Relaxed surfaces of Li4Mn2V3Sb3O16 (Cm)

Miller indices refer to the conventional cell with roughly a = 10.7 Å, b = 6.2 Å, c = 10.0 Å, beta = 90.2°. A slab's termination, or an adsorbate's site, needn't be the most stable one. Unless it was free, the lattice is the bulk crystal's, which may come from another functional.

A (010) slab with OH added as an adsorbate (HLi16Mn8O65Sb12V12, net moment 1 μB), relaxed in r2SCAN+U with the first 34 atoms held:
114
Lattice="9.8824 0 0 0.0221 10.5467 0 0 0 27.0163" pbc="T T F"
O 1.23 0.603 5.41
O 3.066 2.619 6.158
Sb 7.163 4.036 6.17
O 5.944 1.105 6.391
Li 9.477 0.734 6.532
O 8.337 2.542 6.503
V 2.188 1.285 6.57
Li 4.905 10.292 7.382
O 3.069 0.05 7.564
V 6.939 1.441 7.626
Sb 1.825 8.575 7.629
Li 3.738 3.523 7.743
O 5.936 3.474 7.703
O 8.082 4.988 7.706
O 0.958 1.674 7.814
O 5.853 8.629 7.807
O 8.13 10.507 7.757
O 3.369 5.455 8.044
O 0.831 6.85 8.029
Mn 9.724 3.293 8.082
Li 8.906 6.708 8.064
Mn 4.761 6.996 8.147
O 3.089 7.839 9.007
Sb 7.089 9.452 9.044
O 5.961 0.582 9.068
V 2.1 5.989 9.119
O 0.978 9.639 9.065
O 8.042 2.621 9.187
V 2.054 0.726 9.277
Sb 6.958 4.207 9.27
O 3.184 2.459 9.37
O 0.997 4.359 9.353
O 5.987 5.906 9.437
O 8.14 7.808 9.376
O 3.151 0.07 10.721
Mn 4.757 1.475 10.671
Li 8.838 1.612 10.734
O 3.056 5.113 10.736
O 1.1 6.771 10.729
Mn 0.119 8.614 10.703
Li 3.614 8.74 10.708
O 5.988 8.679 10.713
O 8.194 10.218 10.679
O 0.962 1.725 10.76
Sb 2.11 3.358 10.778
O 5.879 3.527 10.805
O 8.061 5.068 10.762
Li 9.883 5.245 10.772
V 7.084 6.912 10.795
Li 4.807 5.233 10.867
O 3.236 2.45 12.129
O 0.996 4.34 12.144
O 8.138 7.867 12.139
O 6.002 5.926 12.198
V 2.057 6.063 12.245
Sb 7.078 9.527 12.16
O 6.005 0.646 12.314
V 2.082 0.767 12.263
O 8.107 2.592 12.368
Sb 7.045 4.25 12.363
O 3.237 7.694 12.376
O 1.019 9.586 12.377
V 7.068 1.64 13.731
Sb 2.146 8.631 13.748
O 5.936 8.803 13.722
O 8.1 10.362 13.743
Li 4.848 10.485 13.671
O 1.103 1.477 13.787
Mn 0.083 3.289 13.771
Li 3.643 3.428 13.81
O 5.947 3.403 13.806
O 8.172 4.932 13.819
O 3.157 5.345 13.82
Li 8.848 6.866 13.78
O 0.989 6.991 13.805
O 3.099 10.371 13.78
Li 0.043 10.497 13.762
Mn 4.822 6.796 13.861
O 5.994 0.626 15.084
O 8.099 2.54 15.149
O 3.257 7.712 15.105
V 2.125 5.939 15.208
O 1.047 9.602 15.179
O 1.006 4.346 15.319
O 8.119 7.905 15.304
Sb 7.035 9.493 15.258
V 2.117 0.711 15.407
O 6.026 5.902 15.397
O 3.105 2.534 15.5
Sb 7.037 4.184 15.485
Mn 4.777 1.713 16.389
Mn 9.875 8.399 16.417
O 3.384 0.16 16.468
Li 8.919 1.444 16.452
O 0.849 1.588 16.455
O 1.122 6.762 16.622
O 8.139 5.217 16.729
O 3.078 5.261 16.667
Li 3.75 8.759 16.744
Sb 1.833 3.348 16.822
O 5.824 3.375 16.75
O 6.009 8.74 16.803
O 8.118 10.287 16.812
V 6.992 6.719 16.85
Li 4.824 4.921 17.658
Li 9.519 6.025 17.898
O 8.456 7.795 17.943
V 2.351 6.402 18.148
O 6.063 6.449 18.149
O 2.99 7.907 18.286
Sb 7.267 9.265 18.333
O 3.554 5.216 19.038
O 1.057 6.167 19.139
H 3.504 5.309 19.992

A (010) slab with OH added as an adsorbate (HLi16Mn8O65Sb12V12, net moment 1 μB), relaxed in r2SCAN+U with the first 34 atoms held:
114
Lattice="9.8824 0 0 0.0221 10.5467 0 0 0 27.0163" pbc="T T F"
O 1.23 0.603 5.41
O 3.066 2.619 6.158
Sb 7.163 4.036 6.17
O 5.944 1.105 6.391
Li 9.477 0.734 6.532
O 8.337 2.542 6.503
V 2.188 1.285 6.57
Li 4.905 10.292 7.382
O 3.069 0.05 7.564
V 6.939 1.441 7.626
Sb 1.825 8.575 7.629
Li 3.738 3.523 7.743
O 5.936 3.474 7.703
O 8.082 4.988 7.706
O 0.958 1.674 7.814
O 5.853 8.629 7.807
O 8.13 10.507 7.757
O 3.369 5.455 8.044
O 0.831 6.85 8.029
Mn 9.724 3.293 8.082
Li 8.906 6.708 8.064
Mn 4.761 6.996 8.147
O 3.089 7.839 9.007
Sb 7.089 9.452 9.044
O 5.961 0.582 9.068
V 2.1 5.989 9.119
O 0.978 9.639 9.065
O 8.042 2.621 9.187
V 2.054 0.726 9.277
Sb 6.958 4.207 9.27
O 3.184 2.459 9.37
O 0.997 4.359 9.353
O 5.987 5.906 9.437
O 8.14 7.808 9.376
O 3.153 0.069 10.718
Mn 4.757 1.475 10.67
Li 8.839 1.612 10.734
O 3.058 5.112 10.736
O 1.101 6.768 10.73
Mn 0.123 8.612 10.704
Li 3.623 8.741 10.709
O 5.988 8.679 10.713
O 8.193 10.219 10.678
O 0.963 1.724 10.759
Sb 2.111 3.358 10.777
O 5.881 3.528 10.805
O 8.063 5.069 10.76
Li 9.884 5.242 10.775
V 7.085 6.912 10.794
Li 4.809 5.234 10.868
O 3.238 2.448 12.127
O 0.999 4.338 12.145
O 8.138 7.867 12.138
O 6.007 5.927 12.199
V 2.06 6.061 12.245
Sb 7.078 9.527 12.16
O 6.005 0.646 12.314
V 2.084 0.766 12.262
O 8.112 2.595 12.366
Sb 7.048 4.251 12.364
O 3.239 7.694 12.374
O 1.022 9.585 12.376
V 7.072 1.64 13.728
Sb 2.151 8.63 13.746
O 5.938 8.804 13.722
O 8.102 10.362 13.74
Li 4.852 10.488 13.675
O 1.107 1.476 13.784
Mn 0.084 3.286 13.775
Li 3.635 3.428 13.811
O 5.954 3.403 13.806
O 8.175 4.935 13.819
O 3.158 5.347 13.82
Li 8.848 6.866 13.782
O 0.993 6.988 13.803
O 3.102 10.369 13.773
Li 0.046 10.497 13.759
Mn 4.826 6.791 13.863
O 6 0.628 15.084
O 8.113 2.542 15.142
O 3.263 7.713 15.103
V 2.121 5.94 15.209
O 1.052 9.599 15.176
O 1.009 4.343 15.321
O 8.121 7.906 15.305
Sb 7.037 9.494 15.257
V 2.122 0.708 15.406
O 6.03 5.897 15.399
O 3.109 2.532 15.497
Sb 7.047 4.183 15.485
Mn 4.78 1.713 16.389
Mn 9.878 8.402 16.419
O 3.392 0.157 16.463
Li 8.924 1.446 16.451
O 0.854 1.581 16.454
O 1.131 6.769 16.617
O 5.836 3.369 16.749
O 8.146 5.219 16.73
O 3.079 5.256 16.668
Li 3.768 8.761 16.74
Sb 1.838 3.342 16.823
O 6.011 8.741 16.803
O 8.12 10.29 16.809
V 6.998 6.721 16.851
Li 4.83 4.927 17.63
Li 9.52 6.023 17.909
O 8.457 7.801 17.943
V 2.365 6.405 18.146
O 6.068 6.448 18.148
O 3.002 7.91 18.284
Sb 7.27 9.272 18.332
O 3.582 5.231 19.032
O 1.067 6.18 19.133
H 3.615 5.392 19.978

A (010) slab with O added as an adsorbate (Li16Mn8O65Sb12V12), relaxed in r2SCAN+U with the first 34 atoms held:
113
Lattice="9.8824 0 0 0.0221 10.5467 0 0 0 27.0163" pbc="T T F"
O 1.23 0.603 5.41
O 3.066 2.619 6.158
Sb 7.163 4.036 6.17
O 5.944 1.105 6.391
Li 9.477 0.734 6.532
O 8.337 2.542 6.503
V 2.188 1.285 6.57
Li 4.905 10.292 7.382
O 3.069 0.05 7.564
V 6.939 1.441 7.626
Sb 1.825 8.575 7.629
Li 3.738 3.523 7.743
O 5.936 3.474 7.703
O 8.082 4.988 7.706
O 0.958 1.674 7.814
O 5.853 8.629 7.807
O 8.13 10.507 7.757
O 3.369 5.455 8.044
O 0.831 6.85 8.029
Mn 9.724 3.293 8.082
Li 8.906 6.708 8.064
Mn 4.761 6.996 8.147
O 3.089 7.839 9.007
Sb 7.089 9.452 9.044
O 5.961 0.582 9.068
V 2.1 5.989 9.119
O 0.978 9.639 9.065
O 8.042 2.621 9.187
V 2.054 0.726 9.277
Sb 6.958 4.207 9.27
O 3.184 2.459 9.37
O 0.997 4.359 9.353
O 5.987 5.906 9.437
O 8.14 7.808 9.376
Mn 4.783 1.491 10.683
Li 8.8 1.6 10.744
O 3.098 5.089 10.704
O 1.134 6.77 10.689
Mn 0.108 8.584 10.697
Li 3.654 8.743 10.704
O 5.988 8.682 10.707
O 8.185 10.216 10.677
O 3.114 0.09 10.794
O 0.981 1.697 10.775
Sb 2.119 3.377 10.768
O 5.883 3.531 10.809
O 8.068 5.072 10.753
Li 0.01 5.269 10.781
V 7.089 6.917 10.797
Li 4.831 5.248 10.88
O 3.215 2.422 12.121
O 1.009 4.34 12.116
O 8.154 7.871 12.126
O 6.021 5.938 12.207
V 2.138 6.064 12.223
Sb 7.072 9.521 12.178
O 6.01 0.662 12.284
V 2.022 0.797 12.258
O 3.267 7.748 12.332
O 1.016 9.625 12.341
O 8.122 2.613 12.357
Sb 7.059 4.267 12.367
O 1.041 1.5 13.548
O 1.011 6.998 13.631
Li 4.858 10.496 13.648
V 7.066 1.643 13.714
Sb 2.138 8.623 13.701
O 5.934 8.843 13.712
O 3.081 10.427 13.688
O 8.098 10.373 13.736
Mn 0.036 3.368 13.76
O 5.957 3.416 13.807
Li 3.636 3.49 13.795
O 8.188 4.934 13.825
O 3.176 5.379 13.761
Li 8.927 6.9 13.826
Li 0.03 10.468 13.788
Mn 4.809 6.786 13.89
O 5.97 0.67 15.038
O 8.112 2.523 15.144
O 3.229 7.733 15.077
V 2.027 6.004 15.235
O 1.113 9.627 15.161
O 1.1 4.253 15.279
O 8.021 7.869 15.255
Sb 7.04 9.544 15.309
V 2.249 0.667 15.411
O 3.184 2.466 15.417
Sb 7.032 4.148 15.497
O 6.029 5.879 15.459
O 0.826 6.706 16.209
O 0.911 1.553 16.34
Mn 4.851 1.722 16.412
O 3.438 0.115 16.487
Li 8.937 1.371 16.48
V 7.242 6.782 16.624
O 8.203 5.189 16.661
O 3.092 5.345 16.708
Li 3.788 8.712 16.743
O 5.939 8.725 16.704
Sb 1.928 3.307 16.78
O 5.838 3.404 16.807
O 8.006 10.297 16.848
Mn 0.619 8.586 16.94
Li 4.959 5.199 17.719
Li 9.594 5.989 17.763
O 8.755 7.87 17.831
O 2.375 8.092 17.923
V 2.556 6.361 18.217
O 6.492 6.833 18.165
Sb 7.208 8.92 18.381
O 1.193 5.61 18.809
O 3.875 6.025 19.127

A (010) slab with O2H added as an adsorbate (HLi16Mn8O66Sb12V12, net moment 1 μB), relaxed in r2SCAN+U with the first 34 atoms held:
115
Lattice="9.8824 0 0 0.0221 10.5467 0 0 0 27.0163" pbc="T T F"
O 1.23 0.603 5.41
O 3.066 2.619 6.158
Sb 7.163 4.036 6.17
O 5.944 1.105 6.391
Li 9.477 0.734 6.532
O 8.337 2.542 6.503
V 2.188 1.285 6.57
Li 4.905 10.292 7.382
O 3.069 0.05 7.564
V 6.939 1.441 7.626
Sb 1.825 8.575 7.629
Li 3.738 3.523 7.743
O 5.936 3.474 7.703
O 8.082 4.988 7.706
O 0.958 1.674 7.814
O 5.853 8.629 7.807
O 8.13 10.507 7.757
O 3.369 5.455 8.044
O 0.831 6.85 8.029
Mn 9.724 3.293 8.082
Li 8.906 6.708 8.064
Mn 4.761 6.996 8.147
O 3.089 7.839 9.007
Sb 7.089 9.452 9.044
O 5.961 0.582 9.068
V 2.1 5.989 9.119
O 0.978 9.639 9.065
O 8.042 2.621 9.187
V 2.054 0.726 9.277
Sb 6.958 4.207 9.27
O 3.184 2.459 9.37
O 0.997 4.359 9.353
O 5.987 5.906 9.437
O 8.14 7.808 9.376
O 3.152 0.069 10.72
Mn 4.756 1.475 10.667
Li 8.841 1.612 10.732
O 3.056 5.11 10.743
O 1.104 6.766 10.736
Mn 0.125 8.609 10.706
Li 3.613 8.737 10.714
O 5.985 8.68 10.71
O 8.193 10.218 10.677
O 0.964 1.722 10.76
Sb 2.11 3.357 10.78
O 5.878 3.529 10.801
O 8.063 5.072 10.758
Li 9.886 5.242 10.778
V 7.082 6.914 10.793
Li 4.807 5.234 10.863
O 3.236 2.447 12.132
O 8.134 7.867 12.138
O 0.995 4.333 12.151
O 6.002 5.927 12.199
Sb 7.074 9.528 12.157
O 6.007 0.652 12.307
V 2.084 0.763 12.265
V 2.057 6.056 12.261
O 8.115 2.601 12.357
Sb 7.047 4.253 12.354
O 3.235 7.69 12.386
O 1.021 9.584 12.38
V 7.075 1.642 13.718
O 5.923 8.81 13.711
O 8.097 10.357 13.738
Li 4.844 10.502 13.663
O 1.112 1.479 13.788
Mn 0.098 3.288 13.791
Li 3.596 3.436 13.828
O 5.964 3.405 13.796
O 8.167 4.954 13.816
Li 8.85 6.88 13.778
O 0.987 6.987 13.813
Sb 2.144 8.627 13.757
O 3.097 10.366 13.779
Li 0.042 10.504 13.758
O 3.13 5.353 13.863
Mn 4.798 6.786 13.859
O 5.994 0.641 15.073
O 8.143 2.547 15.119
O 3.257 7.715 15.116
Sb 7.014 9.499 15.249
O 1.038 9.605 15.177
V 2.091 5.955 15.268
O 8.085 7.899 15.304
V 2.112 0.708 15.414
O 0.992 4.344 15.365
O 5.98 5.868 15.427
O 3.096 2.544 15.531
Sb 7.073 4.183 15.458
Mn 4.77 1.705 16.403
Mn 9.837 8.439 16.429
O 3.383 0.154 16.466
Li 8.908 1.444 16.451
O 0.838 1.567 16.461
O 1.106 6.82 16.608
O 5.863 3.345 16.692
O 8.13 5.245 16.721
Li 3.776 8.752 16.745
O 3.027 5.271 16.764
V 6.972 6.735 16.844
O 5.98 8.754 16.789
O 8.103 10.289 16.8
Sb 1.813 3.329 16.865
Li 4.839 4.923 17.24
Li 9.434 6.073 17.943
O 8.403 7.819 17.938
O 6.043 6.469 18.149
V 2.291 6.447 18.221
O 3.132 7.858 18.295
Sb 7.225 9.296 18.33
O 4.363 4.693 19.148
O 0.922 6.434 19.138
O 3.049 5.213 19.427
H 4.941 5.429 19.417

A (010) slab with O2H added as an adsorbate (HLi16Mn8O66Sb12V12, net moment 1 μB), relaxed in r2SCAN+U with the first 34 atoms held:
115
Lattice="9.8824 0 0 0.0221 10.5467 0 0 0 27.0163" pbc="T T F"
O 1.23 0.603 5.41
O 3.066 2.619 6.158
Sb 7.163 4.036 6.17
O 5.944 1.105 6.391
Li 9.477 0.734 6.532
O 8.337 2.542 6.503
V 2.188 1.285 6.57
Li 4.905 10.292 7.382
O 3.069 0.05 7.564
V 6.939 1.441 7.626
Sb 1.825 8.575 7.629
Li 3.738 3.523 7.743
O 5.936 3.474 7.703
O 8.082 4.988 7.706
O 0.958 1.674 7.814
O 5.853 8.629 7.807
O 8.13 10.507 7.757
O 3.369 5.455 8.044
O 0.831 6.85 8.029
Mn 9.724 3.293 8.082
Li 8.906 6.708 8.064
Mn 4.761 6.996 8.147
O 3.089 7.839 9.007
Sb 7.089 9.452 9.044
O 5.961 0.582 9.068
V 2.1 5.989 9.119
O 0.978 9.639 9.065
O 8.042 2.621 9.187
V 2.054 0.726 9.277
Sb 6.958 4.207 9.27
O 3.184 2.459 9.37
O 0.997 4.359 9.353
O 5.987 5.906 9.437
O 8.14 7.808 9.376
O 3.146 0.069 10.727
Mn 4.753 1.475 10.665
Li 8.839 1.607 10.725
O 3.064 5.101 10.737
O 1.12 6.77 10.729
Mn 0.135 8.6 10.705
Li 3.607 8.736 10.715
O 5.985 8.679 10.71
O 8.189 10.219 10.679
O 0.962 1.721 10.762
Sb 2.108 3.358 10.775
O 5.883 3.526 10.804
O 8.067 5.071 10.757
Li 0.011 5.258 10.775
V 7.084 6.914 10.792
Li 4.81 5.234 10.869
O 3.23 2.445 12.132
O 0.991 4.332 12.139
O 8.135 7.869 12.139
O 6.01 5.929 12.199
Sb 7.07 9.525 12.157
O 6.006 0.655 12.306
V 2.082 0.768 12.267
V 2.091 6.038 12.273
O 8.123 2.602 12.363
Sb 7.05 4.255 12.353
O 3.236 7.716 12.388
O 1.01 9.593 12.388
V 7.07 1.641 13.72
Mn 0.07 3.278 13.735
O 5.916 8.808 13.712
O 8.09 10.358 13.743
Li 4.835 10.498 13.653
O 1.102 1.485 13.806
O 5.97 3.406 13.796
Li 3.623 3.476 13.803
O 8.179 4.952 13.813
O 3.152 5.354 13.799
Li 8.843 6.888 13.772
O 0.99 6.988 13.805
Sb 2.133 8.63 13.755
O 3.086 10.372 13.796
Li 0.031 10.503 13.763
Mn 4.764 6.751 13.868
O 5.984 0.642 15.07
O 8.146 2.549 15.122
O 3.197 7.705 15.14
Sb 7.004 9.495 15.247
O 1.026 9.612 15.19
O 0.977 4.406 15.303
V 2.018 5.949 15.287
O 8.081 7.901 15.309
V 2.098 0.711 15.413
O 5.984 5.865 15.424
O 3.082 2.574 15.513
Sb 7.084 4.19 15.461
Mn 4.769 1.728 16.38
Mn 9.829 8.418 16.438
O 3.37 0.184 16.471
Li 8.904 1.44 16.452
O 0.836 1.611 16.49
O 5.866 3.353 16.69
O 8.131 5.248 16.737
O 3.031 5.361 16.729
O 1.041 6.783 16.719
Sb 1.805 3.355 16.825
V 6.96 6.735 16.849
Li 3.75 8.744 16.76
O 5.964 8.745 16.783
O 8.079 10.296 16.802
Li 4.823 4.967 17.195
Li 9.423 6.107 18.019
O 8.376 7.831 17.955
O 6.012 6.46 18.137
V 2.242 6.482 18.26
O 3.102 7.882 18.33
Sb 7.193 9.305 18.328
O 4.28 4.591 19.051
O 0.918 6.475 19.242
O 2.995 5.159 19.389
H 4.883 5.208 19.492

A (010) slab with O2H added as an adsorbate (HLi16Mn8O66Sb12V12, net moment 1 μB), relaxed in r2SCAN+U with the first 34 atoms held:
115
Lattice="9.8824 0 0 0.0221 10.5467 0 0 0 27.0163" pbc="T T F"
O 1.23 0.603 5.41
O 3.066 2.619 6.158
Sb 7.163 4.036 6.17
O 5.944 1.105 6.391
Li 9.477 0.734 6.532
O 8.337 2.542 6.503
V 2.188 1.285 6.57
Li 4.905 10.292 7.382
O 3.069 0.05 7.564
V 6.939 1.441 7.626
Sb 1.825 8.575 7.629
Li 3.738 3.523 7.743
O 5.936 3.474 7.703
O 8.082 4.988 7.706
O 0.958 1.674 7.814
O 5.853 8.629 7.807
O 8.13 10.507 7.757
O 3.369 5.455 8.044
O 0.831 6.85 8.029
Mn 9.724 3.293 8.082
Li 8.906 6.708 8.064
Mn 4.761 6.996 8.147
O 3.089 7.839 9.007
Sb 7.089 9.452 9.044
O 5.961 0.582 9.068
V 2.1 5.989 9.119
O 0.978 9.639 9.065
O 8.042 2.621 9.187
V 2.054 0.726 9.277
Sb 6.958 4.207 9.27
O 3.184 2.459 9.37
O 0.997 4.359 9.353
O 5.987 5.906 9.437
O 8.14 7.808 9.376
O 3.146 0.079 10.735
Mn 4.76 1.48 10.668
Li 8.841 1.607 10.727
O 3.067 5.095 10.729
O 1.121 6.772 10.717
Mn 0.137 8.598 10.704
Li 3.627 8.742 10.701
O 5.986 8.678 10.709
O 8.189 10.221 10.678
O 0.964 1.72 10.768
Sb 2.105 3.36 10.774
O 5.886 3.522 10.807
O 8.069 5.066 10.758
Li 0.012 5.261 10.773
V 7.088 6.91 10.792
Li 4.812 5.233 10.878
O 3.222 2.448 12.14
O 0.985 4.33 12.135
O 8.142 7.868 12.135
O 6.022 5.923 12.199
Sb 7.074 9.522 12.156
O 6.008 0.65 12.314
V 2.094 0.773 12.273
V 2.099 6.04 12.263
O 8.127 2.591 12.374
Sb 7.056 4.247 12.359
O 3.264 7.721 12.356
O 1.022 9.618 12.371
V 7.076 1.632 13.728
Sb 2.166 8.634 13.715
O 5.926 8.796 13.71
O 8.095 10.349 13.746
Li 0.032 10.486 13.748
Li 4.838 10.477 13.66
Mn 0.084 3.317 13.765
O 5.973 3.394 13.802
Li 3.585 3.476 13.796
O 8.176 4.939 13.827
O 3.179 5.346 13.762
Li 8.86 6.881 13.763
O 0.987 7.028 13.757
O 3.087 10.38 13.788
O 1.112 1.474 13.871
Mn 4.777 6.737 13.852
O 5.988 0.621 15.078
O 8.138 2.533 15.148
O 3.236 7.736 15.119
V 2.064 6.036 15.247
Sb 7.012 9.475 15.248
O 1.043 9.591 15.16
O 0.958 4.352 15.337
O 8.094 7.886 15.31
O 5.985 5.861 15.429
V 1.99 0.711 15.467
O 3.014 2.5 15.53
Sb 7.064 4.175 15.473
O 3.33 0.16 16.43
Mn 4.742 1.688 16.353
Mn 9.846 8.376 16.416
O 0.833 1.26 16.544
Li 8.859 1.439 16.491
O 5.824 3.327 16.687
Sb 1.88 3.525 16.842
O 8.11 5.223 16.758
O 1.068 6.771 16.772
Li 3.754 8.724 16.754
O 5.968 8.736 16.791
O 8.084 10.279 16.806
O 3.009 5.185 16.858
V 6.95 6.712 16.867
Li 4.837 4.909 17.347
Li 9.437 6.131 18.034
O 8.372 7.807 17.955
O 6.003 6.427 18.155
V 2.239 6.469 18.314
O 3.156 7.834 18.342
Sb 7.204 9.29 18.331
O 4.269 4.624 19.215
O 0.921 6.516 19.297
O 2.957 5.161 19.5
H 4.846 5.299 19.607

A (010) slab with O2H added as an adsorbate (HLi16Mn8O66Sb12V12, net moment 1 μB), relaxed in r2SCAN+U with the first 34 atoms held:
115
Lattice="9.8824 0 0 0.0221 10.5467 0 0 0 27.0163" pbc="T T F"
O 1.23 0.603 5.41
O 3.066 2.619 6.158
Sb 7.163 4.036 6.17
O 5.944 1.105 6.391
Li 9.477 0.734 6.532
O 8.337 2.542 6.503
V 2.188 1.285 6.57
Li 4.905 10.292 7.382
O 3.069 0.05 7.564
V 6.939 1.441 7.626
Sb 1.825 8.575 7.629
Li 3.738 3.523 7.743
O 5.936 3.474 7.703
O 8.082 4.988 7.706
O 0.958 1.674 7.814
O 5.853 8.629 7.807
O 8.13 10.507 7.757
O 3.369 5.455 8.044
O 0.831 6.85 8.029
Mn 9.724 3.293 8.082
Li 8.906 6.708 8.064
Mn 4.761 6.996 8.147
O 3.089 7.839 9.007
Sb 7.089 9.452 9.044
O 5.961 0.582 9.068
V 2.1 5.989 9.119
O 0.978 9.639 9.065
O 8.042 2.621 9.187
V 2.054 0.726 9.277
Sb 6.958 4.207 9.27
O 3.184 2.459 9.37
O 0.997 4.359 9.353
O 5.987 5.906 9.437
O 8.14 7.808 9.376
O 3.152 0.069 10.718
Mn 4.757 1.474 10.671
Li 8.839 1.612 10.734
O 3.057 5.112 10.736
O 1.1 6.768 10.731
Mn 0.121 8.613 10.704
Li 3.621 8.741 10.71
O 5.988 8.68 10.714
O 8.193 10.219 10.678
O 0.963 1.724 10.759
Sb 2.111 3.358 10.778
O 5.88 3.528 10.804
O 8.062 5.069 10.76
Li 9.884 5.241 10.775
V 7.085 6.913 10.794
Li 4.809 5.233 10.867
O 3.238 2.447 12.128
O 1 4.338 12.146
O 8.138 7.867 12.138
O 6.006 5.927 12.198
V 2.058 6.062 12.244
Sb 7.078 9.528 12.161
O 6.004 0.647 12.315
V 2.083 0.765 12.263
O 8.111 2.594 12.365
Sb 7.048 4.251 12.363
O 3.237 7.693 12.376
O 1.021 9.584 12.378
V 7.071 1.641 13.729
Sb 2.149 8.63 13.749
O 5.936 8.806 13.723
O 8.101 10.363 13.741
Li 4.85 10.49 13.676
O 1.107 1.477 13.784
Mn 0.082 3.286 13.774
Li 3.638 3.423 13.814
O 5.953 3.403 13.805
O 8.177 4.935 13.817
O 3.159 5.344 13.822
Li 8.848 6.867 13.785
O 0.995 6.984 13.806
O 3.101 10.369 13.774
Li 0.045 10.497 13.762
Mn 4.829 6.797 13.861
O 5.999 0.631 15.085
O 8.113 2.543 15.142
O 3.263 7.711 15.104
V 2.127 5.936 15.204
O 1.05 9.599 15.178
O 1.006 4.348 15.319
O 8.119 7.909 15.305
Sb 7.035 9.496 15.259
V 2.118 0.71 15.408
O 6.03 5.898 15.39
O 3.103 2.537 15.504
Sb 7.049 4.186 15.483
Mn 4.776 1.716 16.393
Mn 9.865 8.41 16.425
O 3.392 0.161 16.461
Li 8.916 1.447 16.46
O 0.847 1.58 16.452
O 1.122 6.777 16.62
O 5.835 3.373 16.743
O 8.142 5.223 16.731
O 3.074 5.26 16.676
Li 3.78 8.771 16.737
Sb 1.825 3.344 16.826
O 6.004 8.742 16.8
O 8.116 10.286 16.815
V 6.989 6.721 16.851
Li 4.846 4.927 17.609
O 8.438 7.798 17.947
Li 9.495 6.027 17.956
V 2.332 6.447 18.12
O 6.044 6.439 18.132
O 3.014 7.93 18.272
Sb 7.254 9.272 18.339
O 3.494 5.185 18.966
O 1.06 6.184 19.155
O 3.584 5.533 20.356
H 2.645 5.494 20.607

A (010) slab with OH added as an adsorbate (HLi16Mn8O65Sb12V12, net moment 1 μB), relaxed in r2SCAN+U with the first 34 atoms held:
114
Lattice="9.8824 0 0 0.0221 10.5467 0 0 0 27.0163" pbc="T T F"
O 1.23 0.603 5.41
O 3.066 2.619 6.158
Sb 7.163 4.036 6.17
O 5.944 1.105 6.391
Li 9.477 0.734 6.532
O 8.337 2.542 6.503
V 2.188 1.285 6.57
Li 4.905 10.292 7.382
O 3.069 0.05 7.564
V 6.939 1.441 7.626
Sb 1.825 8.575 7.629
Li 3.738 3.523 7.743
O 5.936 3.474 7.703
O 8.082 4.988 7.706
O 0.958 1.674 7.814
O 5.853 8.629 7.807
O 8.13 10.507 7.757
O 3.369 5.455 8.044
O 0.831 6.85 8.029
Mn 9.724 3.293 8.082
Li 8.906 6.708 8.064
Mn 4.761 6.996 8.147
O 3.089 7.839 9.007
Sb 7.089 9.452 9.044
O 5.961 0.582 9.068
V 2.1 5.989 9.119
O 0.978 9.639 9.065
O 8.042 2.621 9.187
V 2.054 0.726 9.277
Sb 6.958 4.207 9.27
O 3.184 2.459 9.37
O 0.997 4.359 9.353
O 5.987 5.906 9.437
O 8.14 7.808 9.376
Mn 4.78 1.491 10.683
Li 8.805 1.606 10.743
O 3.087 5.091 10.718
O 8.069 5.071 10.749
O 1.132 6.765 10.71
Mn 0.112 8.578 10.691
Li 3.622 8.734 10.716
O 5.982 8.684 10.706
O 8.18 10.227 10.671
O 3.115 0.09 10.797
O 0.986 1.693 10.772
Sb 2.12 3.369 10.777
O 5.878 3.528 10.798
Li 0.012 5.261 10.782
V 7.085 6.916 10.795
Li 4.827 5.24 10.879
O 3.223 2.417 12.131
O 1.004 4.331 12.131
O 8.146 7.883 12.119
O 6.027 5.933 12.195
Sb 7.066 9.535 12.162
O 5.991 0.663 12.304
V 2.027 0.788 12.269
V 2.126 6.039 12.25
O 1.032 9.608 12.333
O 8.108 2.596 12.352
Sb 7.059 4.254 12.356
O 3.253 7.728 12.359
O 1.028 1.516 13.52
V 7.064 1.65 13.736
O 1.002 6.976 13.731
Sb 2.132 8.611 13.726
O 5.91 8.814 13.701
O 3.067 10.42 13.72
O 8.081 10.376 13.724
Li 4.844 10.51 13.671
Li 9.896 10.488 13.723
Mn 0.055 3.382 13.802
O 5.974 3.429 13.792
O 8.214 4.954 13.794
O 3.209 5.335 13.758
Li 8.866 6.9 13.766
Li 3.719 3.445 13.859
Mn 4.82 6.76 13.868
O 5.991 0.621 15.078
O 8.147 2.569 15.11
O 3.243 7.731 15.108
O 1.032 9.622 15.104
V 2.102 5.975 15.216
O 8.131 7.927 15.229
Sb 7.014 9.473 15.258
O 1.062 4.304 15.385
O 6.026 5.918 15.418
V 2.221 0.62 15.455
Sb 7.103 4.234 15.476
O 3.188 2.419 15.556
O 0.859 1.542 16.335
Li 8.911 1.439 16.426
Mn 9.738 8.549 16.44
O 3.332 10.516 16.523
Mn 4.926 1.627 16.577
O 5.859 3.425 16.671
O 8.185 5.259 16.729
O 1.043 6.943 16.656
Sb 1.874 3.244 16.844
Li 3.886 8.658 16.826
O 6.021 8.698 16.814
O 8.142 10.272 16.773
O 3.098 5.254 16.91
V 6.99 6.75 16.943
Li 4.923 5.028 17.128
V 2.219 6.488 17.925
O 8.357 7.806 17.907
Li 9.454 6.06 18.008
O 5.979 6.305 18.127
O 5.805 0.614 18.174
O 3.139 7.778 18.376
Sb 7.174 9.451 18.381
H 5.439 0.818 19.042
O 1.238 5.804 19.061
